Relaxed structures from a DFT study of a vacancy of Ge next to a vacancy of Ge in Ge (Fd-3m); at the measured lattice

They can include metastable forms, forms that only their symmetry keeps from distorting, and reference structures, such as a clean host or a free molecule. Many lattices were held, and may come from another functional. Learned potentials proposed many of the starting structures, and made any amorphous part.

A supercell with the defect (214 Ge atoms, charge -2, net moment 2 μB), relaxed in HSE06:
214
Lattice="-16.9712 0.0001 0 -0.0001 16.9732 0 0 0 -16.9735" pbc="T T T"
Ge -16.265 0.706 -16.268
Ge -10.601 0.7 -16.265
Ge -4.945 0.705 -16.259
Ge -13.446 3.549 -16.272
Ge -7.763 3.553 -16.264
Ge -2.121 3.551 -16.267
Ge -16.317 6.405 -16.28
Ge -10.6 6.375 -16.263
Ge -4.9 6.425 -16.264
Ge -13.463 9.193 -16.27
Ge -16.355 11.964 -16.319
Ge -10.602 12.008 -16.257
Ge -13.452 14.832 -16.269
Ge -7.749 14.823 -16.251
Ge -2.115 14.842 -16.271
Ge -7.733 9.182 -16.238
Ge -4.711 11.893 -15.987
Ge -0.944 7.908 -15.128
Ge -12.026 2.128 -14.853
Ge -6.363 2.124 -14.85
Ge -0.713 2.124 -14.859
Ge -14.88 4.979 -14.868
Ge -12.027 7.794 -14.861
Ge -14.895 10.62 -14.878
Ge -12.028 13.427 -14.855
Ge -0.757 13.379 -14.853
Ge -14.865 16.249 -14.855
Ge -3.536 16.252 -14.851
Ge -9.177 4.97 -14.848
Ge -3.542 4.961 -14.847
Ge -6.275 7.838 -14.798
Ge -9.166 10.61 -14.847
Ge -6.311 13.396 -14.838
Ge -9.181 16.253 -14.847
Ge -4.712 9.455 -13.691
Ge -2.389 11.909 -13.68
Ge -16.397 9.188 -13.568
Ge -13.459 6.384 -13.453
Ge -7.743 6.391 -13.452
Ge -2.124 6.433 -13.497
Ge -13.456 12.007 -13.451
Ge -16.296 14.82 -13.455
Ge -13.447 0.703 -13.447
Ge -7.789 0.716 -13.434
Ge -2.129 0.705 -13.441
Ge -4.95 3.536 -13.437
Ge -16.277 3.551 -13.447
Ge -10.612 3.553 -13.445
Ge -10.599 9.196 -13.443
Ge -7.756 12.016 -13.413
Ge -10.612 14.842 -13.437
Ge -4.974 14.869 -13.415
Ge -0.839 10.62 -12.16
Ge -0.728 4.988 -12.061
Ge -14.926 7.805 -12.095
Ge -3.593 7.848 -12.124
Ge -6.291 10.549 -12.099
Ge -3.546 13.4 -12.077
Ge -14.86 2.127 -12.034
Ge -9.203 2.136 -12.023
Ge -3.537 2.123 -12.023
Ge -12.034 4.969 -12.033
Ge -6.361 4.96 -12.026
Ge -9.175 7.784 -12.031
Ge -12.027 10.606 -12.035
Ge -14.871 13.425 -12.038
Ge -9.191 13.431 -12.023
Ge -12.03 16.263 -12.028
Ge -6.377 16.286 -12.009
Ge -0.716 16.253 -12.034
Ge -4.933 6.396 -10.65
Ge -2.15 9.186 -10.66
Ge -16.335 12 -10.685
Ge -16.274 0.704 -10.618
Ge -10.613 0.708 -10.611
Ge -4.954 0.716 -10.597
Ge -13.442 3.542 -10.618
Ge -7.778 3.545 -10.609
Ge -2.124 3.556 -10.626
Ge -16.281 6.379 -10.631
Ge -10.607 6.377 -10.62
Ge -13.475 9.196 -10.648
Ge -7.749 9.209 -10.639
Ge -10.611 12.018 -10.609
Ge -4.973 12.016 -10.636
Ge -13.449 14.841 -10.616
Ge -2.136 14.825 -10.636
Ge -7.784 14.851 -10.602
Ge -12.026 2.126 -9.198
Ge -6.364 2.136 -9.184
Ge -0.717 2.129 -9.206
Ge -14.859 4.962 -9.209
Ge -9.193 4.962 -9.196
Ge -3.54 4.973 -9.213
Ge -12.035 7.787 -9.214
Ge -6.355 7.785 -9.213
Ge -0.723 7.796 -9.219
Ge -14.89 10.608 -9.234
Ge -9.178 10.601 -9.207
Ge -3.54 10.611 -9.222
Ge -12.028 13.431 -9.196
Ge -6.362 13.43 -9.197
Ge -0.723 13.419 -9.217
Ge -14.86 16.261 -9.2
Ge -9.197 16.267 -9.191
Ge -3.541 16.253 -9.204
Ge -13.439 0.704 -7.784
Ge -7.776 0.707 -7.773
Ge -2.121 0.701 -7.784
Ge -16.269 3.54 -7.788
Ge -10.605 3.539 -7.782
Ge -4.942 3.554 -7.776
Ge -13.439 6.371 -7.787
Ge -7.767 6.377 -7.781
Ge -2.124 6.376 -7.788
Ge -16.278 9.196 -7.787
Ge -10.603 9.2 -7.783
Ge -4.944 9.196 -7.788
Ge -13.456 12.017 -7.792
Ge -7.776 12.017 -7.775
Ge -2.131 12.009 -7.785
Ge -16.274 14.835 -7.792
Ge -10.61 14.847 -7.775
Ge -4.95 14.841 -7.775
Ge -14.852 2.122 -6.372
Ge -9.189 2.125 -6.361
Ge -3.535 2.128 -6.36
Ge -12.018 4.956 -6.37
Ge -6.354 4.968 -6.353
Ge -0.707 4.961 -6.37
Ge -14.852 7.784 -6.369
Ge -9.172 7.786 -6.353
Ge -3.526 7.794 -6.36
Ge -12.025 10.603 -6.361
Ge -6.351 10.606 -6.358
Ge -0.714 10.606 -6.358
Ge -14.862 13.426 -6.363
Ge -9.188 13.431 -6.358
Ge -3.533 13.426 -6.357
Ge -0.715 16.248 -6.369
Ge -12.024 16.263 -6.363
Ge -6.36 16.261 -6.357
Ge -16.264 0.693 -4.961
Ge -13.432 3.535 -4.954
Ge -10.603 0.703 -4.946
Ge -4.94 0.7 -4.938
Ge -7.769 3.541 -4.944
Ge -2.115 3.549 -4.941
Ge -16.266 6.372 -4.947
Ge -10.6 6.371 -4.949
Ge -4.934 6.383 -4.928
Ge -13.45 9.201 -4.937
Ge -7.739 9.194 -4.912
Ge -2.117 9.192 -4.923
Ge -16.274 12.017 -4.932
Ge -10.592 12.016 -4.931
Ge -4.936 12.006 -4.928
Ge -13.436 14.84 -4.949
Ge -7.77 14.841 -4.935
Ge -2.118 14.829 -4.932
Ge -12.015 2.121 -3.533
Ge -6.354 2.125 -3.526
Ge -0.703 2.113 -3.548
Ge -14.844 4.951 -3.543
Ge -9.179 4.96 -3.529
Ge -3.521 4.976 -3.509
Ge -12.018 7.784 -3.537
Ge -6.294 7.803 -3.461
Ge -0.685 7.786 -3.51
Ge -14.88 10.593 -3.507
Ge -9.153 10.607 -3.496
Ge -3.508 10.616 -3.486
Ge -12.022 13.425 -3.525
Ge -6.348 13.424 -3.513
Ge -0.724 13.405 -3.494
Ge -3.533 16.246 -3.519
Ge -14.85 16.257 -3.536
Ge -9.186 16.26 -3.526
Ge -13.426 0.693 -2.121
Ge -7.768 0.702 -2.111
Ge -2.119 0.706 -2.122
Ge -16.251 3.516 -2.136
Ge -10.599 3.539 -2.116
Ge -4.941 3.549 -2.11
Ge -13.437 6.371 -2.121
Ge -7.758 6.377 -2.107
Ge -2.111 6.403 -2.068
Ge -10.602 9.196 -2.11
Ge -13.453 12.017 -2.112
Ge -16.267 14.843 -2.118
Ge -10.594 14.833 -2.111
Ge -4.929 14.814 -2.084
Ge -16.336 9.25 -2.047
Ge -4.82 9.181 -1.987
Ge -7.701 11.998 -2.049
Ge -2.068 11.956 -2.022
Ge -14.84 2.113 -0.711
Ge -9.181 2.126 -0.698
Ge -3.529 2.124 -0.703
Ge -0.684 4.934 -0.731
Ge -12.016 4.96 -0.708
Ge -6.332 4.982 -0.69
Ge -14.872 7.785 -0.731
Ge -9.173 7.795 -0.694
Ge -12.029 10.606 -0.701
Ge -14.886 13.41 -0.692
Ge -9.169 13.418 -0.691
Ge -12.017 16.249 -0.699
Ge -6.351 16.251 -0.697
Ge -0.708 16.266 -0.708
Ge -6.23 10.613 -0.576
Ge -3.535 13.369 -0.647
Ge -3.269 7.896 -0.468
Ge -0.942 10.348 -0.458

A supercell with the defect (214 Ge atoms, charge -2), relaxed in HSE06:
214
Lattice="-16.9712 0.0001 0 -0.0001 16.9732 0 0 0 -16.9735" pbc="T T T"
Ge -16.277 0.694 -16.262
Ge -10.604 0.7 -16.268
Ge -4.943 0.702 -16.26
Ge -13.45 3.542 -16.27
Ge -7.753 3.562 -16.272
Ge -2.12 3.559 -16.268
Ge -16.312 6.419 -16.261
Ge -10.604 6.37 -16.267
Ge -4.864 6.471 -16.307
Ge -13.46 9.193 -16.264
Ge -7.747 9.191 -16.268
Ge -16.369 11.939 -16.275
Ge -10.604 12.012 -16.259
Ge -13.464 14.823 -16.263
Ge -7.754 14.821 -16.253
Ge -2.135 14.801 -16.254
Ge -4.789 11.803 -16.018
Ge -0.86 8 -15.102
Ge -12.025 2.13 -14.851
Ge -6.352 2.134 -14.856
Ge -0.715 2.127 -14.858
Ge -14.875 4.982 -14.866
Ge -9.163 4.981 -14.855
Ge -3.524 5.001 -14.867
Ge -12.024 7.79 -14.859
Ge -9.168 10.61 -14.854
Ge -12.023 13.433 -14.852
Ge -6.315 13.382 -14.863
Ge -6.254 7.867 -14.843
Ge -14.879 10.615 -14.85
Ge -0.797 13.329 -14.814
Ge -14.877 16.239 -14.846
Ge -3.538 16.244 -14.85
Ge -9.179 16.261 -14.85
Ge -4.688 9.483 -13.695
Ge -2.37 11.805 -13.593
Ge -4.932 3.56 -13.456
Ge -7.717 6.415 -13.468
Ge -2.085 6.475 -13.529
Ge -16.331 9.183 -13.492
Ge -13.451 0.7 -13.447
Ge -7.773 0.716 -13.441
Ge -2.128 0.702 -13.444
Ge -16.277 3.556 -13.449
Ge -10.597 3.553 -13.449
Ge -13.448 6.378 -13.447
Ge -10.597 9.197 -13.447
Ge -13.441 12.014 -13.443
Ge -7.763 12.028 -13.424
Ge -16.306 14.796 -13.45
Ge -4.962 14.836 -13.426
Ge -10.608 14.851 -13.438
Ge -0.721 5.008 -12.066
Ge -14.881 7.794 -12.052
Ge -3.547 7.865 -12.131
Ge -6.279 10.583 -12.108
Ge -0.763 10.621 -12.091
Ge -3.527 13.383 -12.071
Ge -14.863 2.13 -12.033
Ge -9.189 2.135 -12.029
Ge -3.532 2.135 -12.035
Ge -12.021 4.964 -12.034
Ge -6.346 4.973 -12.041
Ge -9.165 7.79 -12.042
Ge -12.018 10.607 -12.03
Ge -14.86 13.425 -12.029
Ge -9.191 13.437 -12.025
Ge -0.719 16.247 -12.034
Ge -12.028 16.27 -12.026
Ge -6.364 16.271 -12.024
Ge -4.92 6.412 -10.668
Ge -7.733 9.213 -10.654
Ge -16.273 0.7 -10.621
Ge -10.607 0.714 -10.613
Ge -4.947 0.716 -10.614
Ge -13.437 3.541 -10.619
Ge -7.767 3.553 -10.621
Ge -2.117 3.564 -10.636
Ge -16.271 6.378 -10.618
Ge -10.595 6.378 -10.625
Ge -13.449 9.199 -10.624
Ge -2.12 9.188 -10.639
Ge -16.293 12.009 -10.639
Ge -10.607 12.022 -10.609
Ge -4.964 12.028 -10.623
Ge -13.444 14.847 -10.612
Ge -2.135 14.821 -10.632
Ge -7.78 14.855 -10.606
Ge -12.024 2.125 -9.197
Ge -6.36 2.134 -9.198
Ge -0.717 2.129 -9.21
Ge -14.853 4.955 -9.202
Ge -9.185 4.96 -9.203
Ge -3.534 4.98 -9.222
Ge -12.02 7.783 -9.208
Ge -6.345 7.789 -9.222
Ge -0.714 7.788 -9.2
Ge -14.865 10.604 -9.208
Ge -9.169 10.605 -9.217
Ge -3.534 10.61 -9.219
Ge -12.027 13.431 -9.193
Ge -6.363 13.438 -9.194
Ge -0.717 13.425 -9.206
Ge -14.861 16.261 -9.195
Ge -9.195 16.269 -9.193
Ge -3.539 16.26 -9.208
Ge -13.439 0.704 -7.781
Ge -7.774 0.713 -7.78
Ge -2.12 0.699 -7.782
Ge -16.267 3.533 -7.785
Ge -10.602 3.542 -7.785
Ge -4.939 3.553 -7.79
Ge -13.435 6.371 -7.785
Ge -7.763 6.377 -7.793
Ge -2.122 6.369 -7.781
Ge -16.272 9.195 -7.776
Ge -10.601 9.203 -7.786
Ge -4.941 9.196 -7.789
Ge -13.45 12.019 -7.777
Ge -7.777 12.022 -7.779
Ge -2.129 12.012 -7.782
Ge -16.274 14.839 -7.779
Ge -10.61 14.85 -7.777
Ge -4.949 14.851 -7.777
Ge -14.855 2.115 -6.365
Ge -9.19 2.125 -6.364
Ge -3.538 2.129 -6.363
Ge -12.019 4.952 -6.369
Ge -6.355 4.963 -6.366
Ge -0.708 4.951 -6.366
Ge -14.851 7.78 -6.365
Ge -9.179 7.783 -6.368
Ge -3.529 7.79 -6.362
Ge -12.029 10.599 -6.359
Ge -6.356 10.607 -6.368
Ge -0.717 10.604 -6.354
Ge -14.866 13.425 -6.352
Ge -9.194 13.431 -6.36
Ge -3.536 13.432 -6.362
Ge -0.719 16.248 -6.355
Ge -12.027 16.26 -6.36
Ge -6.362 16.269 -6.36
Ge -13.435 3.532 -4.952
Ge -10.602 6.371 -4.952
Ge -16.27 0.694 -4.947
Ge -10.605 0.704 -4.948
Ge -4.941 0.7 -4.936
Ge -7.768 3.54 -4.949
Ge -2.119 3.541 -4.937
Ge -16.266 6.365 -4.949
Ge -4.942 6.377 -4.939
Ge -13.459 9.197 -4.927
Ge -7.764 9.198 -4.938
Ge -2.124 9.192 -4.925
Ge -16.283 12.013 -4.922
Ge -10.61 12.019 -4.937
Ge -4.942 12.012 -4.943
Ge -13.444 14.842 -4.943
Ge -7.775 14.847 -4.943
Ge -2.124 14.82 -4.92
Ge -12.022 2.115 -3.532
Ge -6.355 2.129 -3.524
Ge -0.711 2.113 -3.532
Ge -14.848 4.947 -3.538
Ge -9.186 4.955 -3.533
Ge -3.523 4.98 -3.513
Ge -12.02 7.78 -3.535
Ge -6.337 7.794 -3.506
Ge -0.695 7.773 -3.519
Ge -14.895 10.589 -3.491
Ge -9.179 10.604 -3.522
Ge -3.537 10.61 -3.503
Ge -12.034 13.425 -3.52
Ge -6.358 13.425 -3.527
Ge -0.738 13.386 -3.473
Ge -14.863 16.249 -3.524
Ge -3.541 16.239 -3.511
Ge -9.192 16.261 -3.526
Ge -13.44 0.694 -2.117
Ge -7.766 0.699 -2.112
Ge -2.126 0.694 -2.11
Ge -16.266 3.531 -2.122
Ge -10.601 3.532 -2.119
Ge -4.939 3.555 -2.111
Ge -13.436 6.364 -2.121
Ge -7.77 6.377 -2.116
Ge -2.136 6.42 -2.072
Ge -10.609 9.195 -2.114
Ge -4.896 9.177 -2.052
Ge -13.464 12.013 -2.102
Ge -7.748 12.008 -2.094
Ge -16.282 14.829 -2.103
Ge -10.608 14.838 -2.111
Ge -4.936 14.796 -2.081
Ge -16.349 9.218 -2.036
Ge -2.111 11.932 -2.008
Ge -14.856 2.113 -0.705
Ge -9.178 2.128 -0.698
Ge -3.53 2.127 -0.701
Ge -12.02 4.951 -0.707
Ge -6.325 5.004 -0.695
Ge -0.698 4.966 -0.721
Ge -14.864 7.775 -0.722
Ge -9.186 7.789 -0.7
Ge -12.031 10.606 -0.698
Ge -6.295 10.622 -0.653
Ge -14.908 13.39 -0.677
Ge -9.18 13.425 -0.698
Ge -12.032 16.249 -0.696
Ge -6.352 16.246 -0.696
Ge -0.726 16.242 -0.689
Ge -3.575 13.33 -0.618
Ge -3.29 7.997 -0.545
Ge -0.96 10.318 -0.44
